Relaxed structures from a DFT study of Mo(CO) adsorbed on Mo(321)

They can include metastable forms and reference structures, such as a clean host or a free molecule. Learned potentials proposed many of the starting structures, and made any amorphous part.

A slab (CMo67O), relaxed in rev-vdW-DF2 with the first 30 atoms held:
69
Lattice="9.9571 0 0 -1.9914 11.1768 0 0 0 22.5" pbc="T T F"
Mo 0 0 6
Mo 7.966 1.863 6
Mo 5.974 3.726 6
Mo 3.983 5.588 6
Mo 1.991 7.451 6
Mo 0 9.314 6
Mo 2.987 0.532 6.841
Mo 0.996 2.395 6.841
Mo 8.961 4.258 6.841
Mo 6.97 6.121 6.841
Mo 4.978 7.983 6.841
Mo 2.987 9.846 6.841
Mo 5.974 1.065 7.683
Mo 3.983 2.927 7.683
Mo 1.991 4.79 7.683
Mo 0 6.653 7.683
Mo 7.966 8.516 7.683
Mo 5.974 10.379 7.683
Mo 8.961 1.597 8.525
Mo 6.97 3.46 8.525
Mo 4.978 5.322 8.525
Mo 2.987 7.185 8.525
Mo 0.996 9.048 8.525
Mo -0.996 10.911 8.525
Mo 3.983 0.266 9.366
Mo 1.991 2.129 9.366
Mo 0 3.992 9.366
Mo 7.966 5.854 9.366
Mo 5.974 7.717 9.366
Mo 3.983 9.58 9.366
Mo 6.994 0.785 10.198
Mo 4.978 2.655 10.178
Mo 3.005 4.517 10.227
Mo 1.013 6.384 10.22
Mo -0.978 8.243 10.22
Mo 6.992 10.1 10.215
Mo 0.041 1.315 11.08
Mo 8.005 3.188 11.068
Mo 6.002 5.021 11.072
Mo 4.021 6.892 11.069
Mo 2.023 8.758 11.067
Mo 0.033 10.618 11.076
Mo 3.003 1.846 11.898
Mo 1.039 3.722 11.912
Mo -0.949 5.57 11.907
Mo 7.003 7.411 11.926
Mo 5.021 9.296 11.912
Mo 3.012 11.138 11.878
Mo 6.002 2.339 12.657
Mo 8.036 0.504 12.787
Mo 4.028 4.258 12.778
Mo 2.013 6.149 12.773
Mo 0.009 7.975 12.775
Mo 7.989 9.839 12.764
Mo 1.026 1.094 13.506
Mo 8.927 2.927 13.547
Mo 4.955 6.745 13.485
Mo 2.947 8.531 13.496
Mo 1 10.377 13.512
Mo 6.881 4.782 13.634
Mo 4.038 1.565 14.241
Mo 1.916 3.514 14.232
Mo -0.05 5.298 14.237
Mo 7.913 7.153 14.235
Mo 5.953 9.053 14.255
Mo 3.993 10.932 14.258
C 5.392 3.547 14.577
Mo 6.906 2.131 14.984
O 4.101 3.539 15.119

A slab (CMo67O), relaxed in rev-vdW-DF2 with the first 30 atoms held:
69
Lattice="9.9571 0 0 -1.9914 11.1768 0 0 0 22.5" pbc="T T F"
Mo 0 0 6
Mo 7.966 1.863 6
Mo 5.974 3.726 6
Mo 3.983 5.588 6
Mo 1.991 7.451 6
Mo 0 9.314 6
Mo 2.987 0.532 6.841
Mo 0.996 2.395 6.841
Mo 8.961 4.258 6.841
Mo 6.97 6.121 6.841
Mo 4.978 7.983 6.841
Mo 2.987 9.846 6.841
Mo 5.974 1.065 7.683
Mo 3.983 2.927 7.683
Mo 1.991 4.79 7.683
Mo 0 6.653 7.683
Mo 7.966 8.516 7.683
Mo 5.974 10.379 7.683
Mo 8.961 1.597 8.525
Mo 6.97 3.46 8.525
Mo 4.978 5.322 8.525
Mo 2.987 7.185 8.525
Mo 0.996 9.048 8.525
Mo -0.996 10.911 8.525
Mo 3.983 0.266 9.366
Mo 1.991 2.129 9.366
Mo 0 3.992 9.366
Mo 7.966 5.854 9.366
Mo 5.974 7.717 9.366
Mo 3.983 9.58 9.366
Mo 6.986 0.804 10.222
Mo 4.999 2.651 10.23
Mo 3.01 4.52 10.222
Mo 1.02 6.376 10.217
Mo -0.991 8.237 10.179
Mo 6.971 10.108 10.222
Mo 2.032 8.763 11.049
Mo 0.004 10.632 11.003
Mo 0.04 1.32 11.066
Mo 8.002 3.179 11.075
Mo 6.015 5.02 11.079
Mo 4.022 6.895 11.083
Mo 3.016 1.852 11.909
Mo 1.044 3.71 11.914
Mo -0.949 5.569 11.909
Mo 7.005 7.427 11.899
Mo 5.033 9.309 11.893
Mo 3.032 11.159 11.9
Mo 0.007 7.998 12.714
Mo 7.971 9.846 12.733
Mo 8.004 0.555 12.775
Mo 5.977 2.341 12.828
Mo 4.014 4.214 12.797
Mo 2.034 6.09 12.825
Mo 0.918 10.425 13.437
Mo 0.973 1.113 13.48
Mo 8.927 2.963 13.494
Mo 6.958 4.799 13.508
Mo 5.002 6.653 13.494
Mo 3.008 8.491 13.552
Mo 8.012 7.161 14.247
Mo 5.96 9.05 14.208
Mo 3.94 1.538 14.339
Mo 1.992 3.408 14.254
Mo 0.005 5.347 14.277
Mo 3.942 10.819 14.277
Mo 0.99 8.027 14.959
C 1.973 9.873 15.234
O 2.509 10.928 15.872

A slab (CMo67O), relaxed in rev-vdW-DF2 with the first 30 atoms held:
69
Lattice="9.9571 0 0 -1.9914 11.1768 0 0 0 22.5" pbc="T T F"
Mo 0 0 6
Mo 7.966 1.863 6
Mo 5.974 3.726 6
Mo 3.983 5.588 6
Mo 1.991 7.451 6
Mo 0 9.314 6
Mo 2.987 0.532 6.841
Mo 0.996 2.395 6.841
Mo 8.961 4.258 6.841
Mo 6.97 6.121 6.841
Mo 4.978 7.983 6.841
Mo 2.987 9.846 6.841
Mo 5.974 1.065 7.683
Mo 3.983 2.927 7.683
Mo 1.991 4.79 7.683
Mo 0 6.653 7.683
Mo 7.966 8.516 7.683
Mo 5.974 10.379 7.683
Mo 8.961 1.597 8.525
Mo 6.97 3.46 8.525
Mo 4.978 5.322 8.525
Mo 2.987 7.185 8.525
Mo 0.996 9.048 8.525
Mo -0.996 10.911 8.525
Mo 3.983 0.266 9.366
Mo 1.991 2.129 9.366
Mo 0 3.992 9.366
Mo 7.966 5.854 9.366
Mo 5.974 7.717 9.366
Mo 3.983 9.58 9.366
Mo 6.975 0.79 10.184
Mo 4.984 2.655 10.228
Mo 3.007 4.522 10.221
Mo 1.018 6.375 10.222
Mo -0.972 8.24 10.213
Mo 6.991 10.102 10.215
Mo 7.984 3.173 11.034
Mo 0.039 1.314 11.05
Mo 6.02 5.035 11.072
Mo 4.019 6.896 11.073
Mo 2.035 8.748 11.074
Mo 0.043 10.621 11.067
Mo 3.039 1.87 11.907
Mo 1.033 3.696 11.903
Mo -0.967 5.568 11.913
Mo 7.013 7.425 11.908
Mo 5.019 9.293 11.906
Mo 3.02 11.155 11.898
Mo 7.97 0.547 12.724
Mo 5.987 2.4 12.753
Mo 4.02 4.282 12.787
Mo 2.019 6.06 12.794
Mo 0.035 7.966 12.775
Mo 8.011 9.8 12.796
Mo 1.024 1.006 13.511
Mo 8.942 2.964 13.527
Mo 6.951 4.819 13.493
Mo 4.942 6.677 13.493
Mo 2.976 8.527 13.507
Mo 1.015 10.37 13.492
Mo 3.963 1.592 14.202
Mo -0.035 5.353 14.246
Mo 7.93 7.169 14.243
Mo 5.979 9.049 14.273
Mo 4.024 10.883 14.251
Mo 1.883 3.389 14.352
Mo 8.979 0.458 14.946
C 0.098 2.217 15.305
O 0.818 2.962 16.104

A slab (CMo67O), relaxed in rev-vdW-DF2 with the first 30 atoms held:
69
Lattice="9.9571 0 0 -1.9914 11.1768 0 0 0 22.5" pbc="T T F"
Mo 0 0 6
Mo 7.966 1.863 6
Mo 5.974 3.726 6
Mo 3.983 5.588 6
Mo 1.991 7.451 6
Mo 0 9.314 6
Mo 2.987 0.532 6.841
Mo 0.996 2.395 6.841
Mo 8.961 4.258 6.841
Mo 6.97 6.121 6.841
Mo 4.978 7.983 6.841
Mo 2.987 9.846 6.841
Mo 5.974 1.065 7.683
Mo 3.983 2.927 7.683
Mo 1.991 4.79 7.683
Mo 0 6.653 7.683
Mo 7.966 8.516 7.683
Mo 5.974 10.379 7.683
Mo 8.961 1.597 8.525
Mo 6.97 3.46 8.525
Mo 4.978 5.322 8.525
Mo 2.987 7.185 8.525
Mo 0.996 9.048 8.525
Mo -0.996 10.911 8.525
Mo 3.983 0.266 9.366
Mo 1.991 2.129 9.366
Mo 0 3.992 9.366
Mo 7.966 5.854 9.366
Mo 5.974 7.717 9.366
Mo 3.983 9.58 9.366
Mo 6.984 0.786 10.202
Mo 4.993 2.657 10.209
Mo 3.005 4.529 10.203
Mo 1.014 6.383 10.225
Mo -0.97 8.245 10.215
Mo 6.988 10.105 10.215
Mo 0.031 1.304 11.058
Mo 8.007 3.174 11.074
Mo 6.01 5.03 11.067
Mo 4.02 6.897 11.068
Mo 2.039 8.758 11.074
Mo 0.04 10.617 11.069
Mo 2.989 1.849 11.835
Mo 1.027 3.716 11.9
Mo -0.953 5.579 11.901
Mo 7.013 7.428 11.91
Mo 5.002 9.297 11.931
Mo 3.011 11.155 11.91
Mo 6.045 2.351 12.739
Mo 7.975 0.511 12.761
Mo 3.994 4.25 12.756
Mo 2.026 6.116 12.763
Mo 0.023 8 12.772
Mo 7.985 9.832 12.769
Mo 0.967 1.087 13.478
Mo 8.971 2.95 13.487
Mo 4.975 6.674 13.526
Mo 2.991 8.552 13.501
Mo 0.977 10.372 13.492
Mo 6.931 4.779 13.553
Mo 3.882 1.575 14.206
Mo -0.027 5.301 14.204
Mo 7.93 7.163 14.236
Mo 5.981 9.015 14.246
Mo 2.007 3.455 14.265
Mo 4.052 10.966 14.348
Mo 5.015 3.817 15.033
C 5.617 1.908 15.438
O 6.357 1.048 16.016

A slab (CMo67O), relaxed in rev-vdW-DF2 with the first 30 atoms held:
69
Lattice="9.9571 0 0 -1.9914 11.1768 0 0 0 22.5" pbc="T T F"
Mo 0 0 6
Mo 7.966 1.863 6
Mo 5.974 3.726 6
Mo 3.983 5.588 6
Mo 1.991 7.451 6
Mo 0 9.314 6
Mo 2.987 0.532 6.841
Mo 0.996 2.395 6.841
Mo 8.961 4.258 6.841
Mo 6.97 6.121 6.841
Mo 4.978 7.983 6.841
Mo 2.987 9.846 6.841
Mo 5.974 1.065 7.683
Mo 3.983 2.927 7.683
Mo 1.991 4.79 7.683
Mo 0 6.653 7.683
Mo 7.966 8.516 7.683
Mo 5.974 10.379 7.683
Mo 8.961 1.597 8.525
Mo 6.97 3.46 8.525
Mo 4.978 5.322 8.525
Mo 2.987 7.185 8.525
Mo 0.996 9.048 8.525
Mo -0.996 10.911 8.525
Mo 3.983 0.266 9.366
Mo 1.991 2.129 9.366
Mo 0 3.992 9.366
Mo 7.966 5.854 9.366
Mo 5.974 7.717 9.366
Mo 3.983 9.58 9.366
Mo 6.991 0.794 10.223
Mo 5.001 2.655 10.218
Mo 3.006 4.516 10.206
Mo 1.004 6.374 10.172
Mo -0.99 8.245 10.22
Mo 6.989 10.112 10.219
Mo 0.04 1.31 11.071
Mo 8.007 3.171 11.079
Mo 6.01 5.036 11.076
Mo 4.029 6.897 11.069
Mo 2.03 8.758 11.053
Mo 0.043 10.626 11.06
Mo 3.029 1.846 11.913
Mo 1.025 3.707 11.904
Mo -0.989 5.584 11.874
Mo 6.997 7.444 11.894
Mo 5.021 9.282 11.922
Mo 3.024 11.143 11.915
Mo 1.982 6.125 12.696
Mo -0.005 7.982 12.702
Mo 7.975 0.519 12.774
Mo 5.992 2.381 12.772
Mo 4.032 4.241 12.807
Mo 7.972 9.86 12.775
Mo 0.962 1.071 13.49
Mo 8.955 2.954 13.499
Mo 6.988 4.822 13.494
Mo 4.989 6.657 13.529
Mo 0.968 10.391 13.472
Mo 2.945 8.511 13.55
Mo 3.958 1.574 14.238
Mo 5.976 9.006 14.239
Mo 3.949 10.872 14.226
Mo 2.012 3.47 14.264
Mo 0.024 5.334 14.283
Mo 8.024 7.205 14.293
Mo 2.679 5.913 15.07
C 0.988 6.565 15.825
O -0.24 6.847 15.945
